Relaxed surfaces of In2O3 (Ia-3)

Miller indices refer to the conventional cell with roughly a = 10.1 Å. A slab's termination, or an adsorbate's site, needn't be the most stable one. Unless it was free, the lattice is the bulk crystal's, which may come from another functional.

A (111) slab (64 In and 96 O atoms), relaxed in r2SCAN:
160
Lattice="14.3409 0 0 7.1704 12.4196 0 0 0 25.1906" pbc="T T F"
O 5.464 3.083 7.168
O 8.939 3.191 7.168
O 7.108 6.146 7.168
O 7.413 0.048 7.512
O 3.506 5.976 7.512
O 10.592 6.396 7.512
O 14.524 6.287 7.576
O 12.524 9.117 7.576
O 15.975 9.435 7.576
O 16.225 3.321 7.662
O 9.104 9.127 7.662
O 17.693 12.391 7.662
In 7.17 4.14 7.96
In 12.541 7.015 7.973
In 16.336 7.354 7.973
In 14.145 10.471 7.973
In 5.706 1.217 8.12
In 10.434 4.333 8.12
In 5.371 6.869 8.12
In 14.45 4.232 8.234
In 10.781 10.209 8.234
In 17.792 10.398 8.234
In 8.97 1.337 8.26
In 3.843 3.983 8.26
In 8.698 7.1 8.26
In 12.242 0.841 8.491
In 1.778 1.397 8.491
O 13.988 1.991 8.535
In 7.491 10.182 8.491
O 19.963 11.119 8.535
O 9.071 11.729 8.535
O 12.459 4.828 8.731
O 18.271 8.376 8.731
O 12.292 11.635 8.731
O 3.838 1.818 9.017
O 10.848 2.415 9.017
O 6.825 8.187 9.017
O 7.193 2.266 9.241
O 5.537 5.057 9.241
O 8.782 5.096 9.241
O 15.979 7.27 10.072
O 12.648 7.366 10.072
O 14.396 10.203 10.072
O 14.662 4.221 10.369
O 10.665 10.031 10.369
O 17.696 10.587 10.369
O 9.141 0.749 10.516
O 3.249 4.129 10.516
O 9.122 7.541 10.516
O 12.472 0.742 10.64
O 1.577 1.248 10.64
O 7.463 10.43 10.64
In 12.784 5.305 10.9
In 17.695 8.419 10.9
In 12.543 11.115 10.9
In 14.059 2.207 10.959
In 19.741 11.072 10.959
In 9.223 11.56 10.959
In 3.591 2.102 11.145
In 10.725 2.059 11.145
In 7.196 8.259 11.145
In 14.341 8.28 11.106
In 7.446 1.952 11.306
In 5.138 4.995 11.306
In 8.927 5.473 11.306
In 16.157 5.451 11.319
In 10.983 8.122 11.319
In 15.883 11.266 11.319
O 3.899 0.017 11.726
O 5.547 2.863 11.661
O 9.088 3.372 11.661
O 12.377 3.368 11.726
O 6.877 6.184 11.661
O 5.235 9.035 11.726
O 11.028 5.982 11.889
O 17.987 6.56 11.889
O 14.007 12.298 11.889
O 14.294 6.352 12.136
O 16.034 9.203 12.136
O 12.695 9.284 12.136
O 14.388 1.928 13.054
O 8.817 11.415 13.054
O 19.818 11.496 13.054
O 10.694 1.72 13.302
O 3.313 2.298 13.302
O 7.504 8.402 13.302
O 7.464 2.096 13.53
O 5.253 4.908 13.53
O 16.305 4.911 13.465
O 8.794 5.416 13.53
O 10.442 8.263 13.465
O 16.276 11.665 13.465
In 3.358 0.158 13.872
In 5.413 2.807 13.885
In 12.525 2.829 13.872
In 9.203 3.285 13.885
In 6.895 6.328 13.885
In 5.629 9.433 13.872
In 7.145 0.021 14.046
In 3.616 6.221 14.046
In 10.75 6.178 14.046
In 0 0 14.085
In 14.622 6.072 14.232
In 12.289 9.14 14.232
In 16.112 9.627 14.232
In 15.898 2.975 14.291
In 8.968 9.584 14.291
In 18.157 12.28 14.291
O 12.764 7.032 14.551
O 16.21 7.538 14.551
O 14.049 10.269 14.551
O 5.219 0.738 14.675
O 11.092 4.151 14.675
O 5.2 7.531 14.675
O 14.02 4.059 14.822
O 18.156 10.112 14.822
O 10.846 10.668 14.822
O 1.693 0.914 15.118
O 12.703 1.009 15.118
O 7.115 10.497 15.118
O 5.559 3.184 15.95
O 8.804 3.222 15.95
O 7.148 6.013 15.95
O 7.515 0.093 16.173
O 3.493 5.865 16.173
O 10.503 6.462 16.173
O 16.222 3.452 16.459
O 9.219 9.064 16.459
O 17.581 12.323 16.459
O 14.693 6.288 16.656
In 12.563 6.883 16.7
In 16.439 7.438 16.7
O 12.44 8.97 16.656
O 15.889 9.581 16.656
In 14.02 10.518 16.7
In 5.643 1.18 16.93
In 10.498 4.297 16.93
In 5.371 6.943 16.93
In 14.232 4.047 16.956
In 18.06 10.302 16.956
In 10.73 10.49 16.956
In 8.97 1.41 17.07
In 3.907 3.946 17.07
In 8.635 7.063 17.07
In 12.346 0.926 17.218
In 1.8 1.265 17.218
In 7.17 4.14 17.23
In 7.366 10.228 17.218
O 12.457 4.959 17.529
O 18.159 8.308 17.529
O 12.407 11.572 17.529
O 14.157 1.992 17.614
O 19.878 11.265 17.614
O 8.987 11.582 17.614
O 3.748 1.884 17.678
O 10.835 2.304 17.678
O 6.928 8.231 17.678
O 7.233 2.134 18.023
O 5.402 5.089 18.023
O 8.876 5.197 18.023

A (110) slab (32 In and 48 O atoms), relaxed in r2SCAN with the first 33 atoms held:
80
Lattice="8.7819 0 0 -2.9273 8.2797 0 0 0 27.4499" pbc="T T F"
O 3.701 2.406 11.018
O 8.008 1.734 11.129
In 5.855 2.07 11.074
In 0 6.21 11.074
In 2.729 4.28 11.317
O 2.153 6.426 11.337
O 2.323 0 11.392
In -0.198 3.245 12.623
O 5.25 0.759 12.707
O 5.25 7.521 12.707
O 6.369 3.349 12.763
In 3.126 1.316 12.866
In 6.053 5.455 12.866
O 1.893 3.133 13.026
O 3.962 5.051 12.97
O -0.514 5.387 13.026
In 3.126 7.104 13.109
O 2.153 0.12 14.34
In 6.053 1.93 14.416
O -0.514 2.102 14.396
O 1.893 6.058 14.604
In 0 0 14.659
O 3.962 2.222 14.714
In 2.927 4.14 14.659
O 6.369 6.178 14.922
In -0.198 6.35 14.902
O 3.701 8.16 14.977
In 2.729 1.175 16.208
O 6.369 2.893 16.292
O 1.893 3.229 16.348
O 3.962 5.147 16.292
In -0.198 2.824 16.452
In 2.729 6.964 16.452
O 5.022 4.236 7.172
O 2.288 6.187 7.219
O 7.575 1.623 7.388
In 0.213 5.967 7.447
O -1.794 6.544 7.369
In 0.011 0.003 7.596
In 2.92 4.115 7.582
O 3.473 2.045 7.721
O 0.744 3.973 7.71
In 5.603 2.266 7.767
In 5.679 5.307 8.909
O 1.04 1.042 9.114
In -0.208 2.816 9.19
In 2.723 6.956 9.247
O 0.49 7.073 9.178
O 4.84 7.319 9.153
O 5.351 0.78 9.406
O 6.51 3.39 9.413
In 3.142 0.933 9.498
O 3.552 4.916 9.478
O 0.601 4.133 10.714
O 6.626 5.986 10.758
In -2.718 8.137 10.851
O 0.599 0.75 16.636
O -0.509 4.941 16.612
O 0.616 7.518 16.62
In 6.063 5.028 16.677
O 6.521 0.003 17.924
O 3.733 1.893 17.909
In 3.14 4.011 18.023
O -2.107 6.582 18.183
In 5.858 2.074 18.284
O 2.157 5.856 18.316
In 0.03 6.223 18.331
O -0.793 2.32 18.48
In 8.601 0.153 18.585
O 5.255 4.144 18.601
In 2.711 7.481 19.752
In 3.15 1.297 19.916
O 2.438 3.378 19.942
In 6.081 5.506 19.919
O 0.601 7.508 19.889
In 0.398 3.078 20.007
O 1.024 1.049 20.108
O -0.732 4.826 20.057
O 5.291 1.296 20.2
O 4.708 7.002 20.218

A (111) slab (96 In and 144 O atoms), relaxed in r2SCAN with the first 80 atoms held:
240
Lattice="14.3409 0 0 7.1704 12.4196 0 0 0 31.0452" pbc="T T F"
O 14.396 1.918 13.025
O 8.804 11.412 13.025
O 19.822 11.508 13.025
O 10.7 1.734 13.285
O 3.322 2.286 13.285
O 7.489 8.4 13.285
O 7.434 2.102 13.545
O 5.274 4.931 13.545
O 16.293 4.899 13.454
O 8.804 5.387 13.545
O 10.437 8.28 13.454
O 16.293 11.66 13.454
In 3.342 0.14 13.86
In 5.378 2.824 13.86
In 12.548 2.824 13.86
In 9.206 3.245 13.86
In 6.927 6.35 13.86
In 5.621 9.455 13.86
In 0 0 14.059
In 7.17 0 14.059
In 3.585 6.21 14.059
In 10.756 6.21 14.059
In 15.89 2.965 14.257
In 14.584 6.069 14.257
In 12.305 9.174 14.257
In 8.963 9.595 14.257
In 16.133 9.595 14.257
In 18.169 12.279 14.257
O 12.708 7.033 14.573
O 16.237 7.489 14.573
O 14.078 10.318 14.573
O 5.218 0.759 14.664
O 11.074 4.14 14.664
O 5.219 7.521 14.664
O 14.022 4.02 14.833
O 18.189 10.134 14.833
O 10.811 10.685 14.833
O 1.689 0.911 15.093
O 12.707 1.007 15.093
O 7.115 10.501 15.093
O 8.804 3.133 15.952
O 5.482 3.229 15.952
O 7.226 6.058 15.952
O 7.489 0.12 16.212
O 3.53 5.874 16.212
O 10.493 6.426 16.212
O 10.437 0 16.382
O 1.952 3.381 16.382
O 9.122 9.039 16.382
O 14.604 6.242 16.472
O 12.445 9.071 16.472
O 15.974 9.526 16.472
In 5.621 1.175 16.788
In 10.513 4.28 16.788
In 5.378 6.964 16.788
In 12.548 6.964 16.788
In 16.377 7.385 16.788
In 14.098 10.49 16.788
In 7.17 4.14 16.986
In 14.341 4.14 16.986
In 10.756 10.35 16.986
In 17.926 10.35 16.986
In 12.305 0.895 17.185
In 1.793 1.316 17.185
In 8.963 1.316 17.185
In 3.828 4 17.185
In 8.72 7.104 17.185
In 7.414 10.209 17.185
O 14.078 2.038 17.5
O 19.878 11.173 17.5
O 9.067 11.628 17.5
O 12.389 4.899 17.591
O 18.245 8.28 17.591
O 12.389 11.66 17.591
O 3.848 1.854 17.76
O 10.811 2.406 17.76
O 6.852 8.16 17.76
O 7.115 2.222 18.021
O 5.537 5.147 18.021
O 8.859 5.051 18.021
O 5.465 3.085 7.164
O 8.937 3.19 7.164
O 7.11 6.145 7.164
O 7.413 0.046 7.506
O 3.504 5.977 7.506
O 10.594 6.396 7.506
O 14.524 6.291 7.577
O 12.527 9.116 7.577
O 15.972 9.432 7.577
O 16.223 3.325 7.655
O 9.108 9.127 7.655
O 17.691 12.388 7.655
In 7.17 4.14 7.958
In 12.541 7.016 7.98
In 16.335 7.353 7.98
In 14.146 10.47 7.98
In 5.706 1.216 8.112
In 10.435 4.334 8.112
In 5.37 6.87 8.112
In 14.449 4.237 8.232
In 10.786 10.207 8.232
In 17.787 10.395 8.232
In 8.969 1.334 8.256
In 3.842 3.985 8.256
In 8.701 7.1 8.256
In 12.242 0.84 8.475
In 1.777 1.398 8.475
O 13.987 1.992 8.522
In 7.493 10.182 8.475
O 19.963 11.117 8.522
O 9.073 11.73 8.522
O 12.458 4.831 8.732
O 18.269 8.373 8.732
O 12.296 11.635 8.732
O 3.837 1.817 9.005
O 10.849 2.414 9.005
O 6.826 8.188 9.005
O 7.19 2.263 9.237
O 5.535 5.061 9.237
O 8.786 5.095 9.237
O 15.976 7.268 10.081
O 12.648 7.37 10.081
O 14.399 10.201 10.081
O 14.659 4.224 10.366
O 10.67 10.032 10.366
O 17.694 10.583 10.366
O 9.139 0.745 10.511
O 3.246 4.132 10.511
O 9.126 7.542 10.511
O 12.471 0.742 10.622
O 1.578 1.249 10.622
O 7.463 10.429 10.622
In 14.057 2.207 10.937
In 12.783 5.31 10.904
In 17.692 8.415 10.904
In 12.548 11.114 10.904
In 19.741 11.07 10.937
In 9.224 11.561 10.937
In 3.589 2.101 11.128
In 10.727 2.057 11.128
In 7.196 8.261 11.128
In 14.341 8.28 11.124
In 7.437 1.944 11.302
In 5.135 5.007 11.302
In 16.15 5.449 11.329
In 8.939 5.469 11.302
In 10.985 8.128 11.329
In 15.887 11.262 11.329
O 3.9 0.017 11.719
O 5.544 2.876 11.651
O 9.078 3.363 11.651
O 12.376 3.369 11.719
O 6.889 6.18 11.651
O 5.235 9.034 11.719
O 11.023 5.981 11.896
O 17.991 6.556 11.896
O 14.009 12.303 11.896
O 14.285 6.351 12.15
O 16.039 9.195 12.15
O 12.699 9.293 12.15
O 15.983 7.267 18.895
O 12.642 7.364 18.895
O 14.397 10.209 18.895
O 14.673 4.257 19.149
O 10.691 10.004 19.149
O 17.659 10.579 19.149
O 9.135 0.771 19.326
O 3.271 4.123 19.326
O 9.106 7.526 19.326
O 12.433 0.777 19.394
O 1.627 1.264 19.394
O 7.451 10.379 19.394
In 14.074 2.196 19.743
In 12.794 5.297 19.717
In 17.697 8.432 19.717
In 12.531 11.11 19.717
In 19.743 11.091 19.743
In 9.206 11.552 19.743
In 3.582 2.039 19.917
In 10.784 2.083 19.917
In 7.145 8.298 19.917
In 14.341 8.28 19.921
In 7.454 1.932 20.108
In 5.117 4.998 20.108
In 16.134 5.445 20.141
In 8.94 5.489 20.108
In 10.99 8.144 20.141
In 15.899 11.25 20.141
O 5.592 2.891 20.423
O 9.041 3.398 20.423
O 6.878 6.131 20.423
O 3.924 0.008 20.534
O 12.372 3.394 20.534
O 5.215 9.017 20.534
O 10.988 5.976 20.68
O 18.012 6.528 20.68
O 14.022 12.335 20.68
O 14.282 6.358 20.964
O 16.034 9.19 20.964
O 12.706 9.291 20.964
O 14.321 1.877 21.808
O 8.806 11.498 21.808
O 19.896 11.464 21.808
O 10.663 1.726 22.04
O 3.334 2.323 22.04
O 7.515 8.371 22.04
O 16.386 4.924 22.313
O 10.413 8.186 22.313
O 16.224 11.728 22.313
O 7.524 2.147 22.523
O 5.268 4.83 22.523
O 8.719 5.442 22.523
In 5.394 2.742 22.57
In 9.269 3.3 22.57
In 6.848 6.377 22.57
In 3.329 0.154 22.789
In 12.543 2.806 22.789
In 10.894 6.165 22.813
In 17.896 6.352 22.813
In 5.64 9.46 22.789
In 14.233 12.322 22.813
In 15.805 2.924 22.934
In 8.971 9.69 22.934
In 18.247 12.225 22.934
In 0 0 23.087
In 14.535 6.089 23.065
In 12.346 9.207 23.065
In 16.141 9.544 23.065
O 5.288 0.815 23.391
O 10.991 4.172 23.391
O 5.232 7.433 23.391
O 14.099 4.094 23.54
O 12.71 7.127 23.468
O 16.155 7.444 23.468
O 18.087 10.163 23.54
O 14.158 10.269 23.468
O 10.837 10.583 23.54
O 12.575 0.95 23.882
O 1.706 1.055 23.882
O 7.231 10.415 23.882
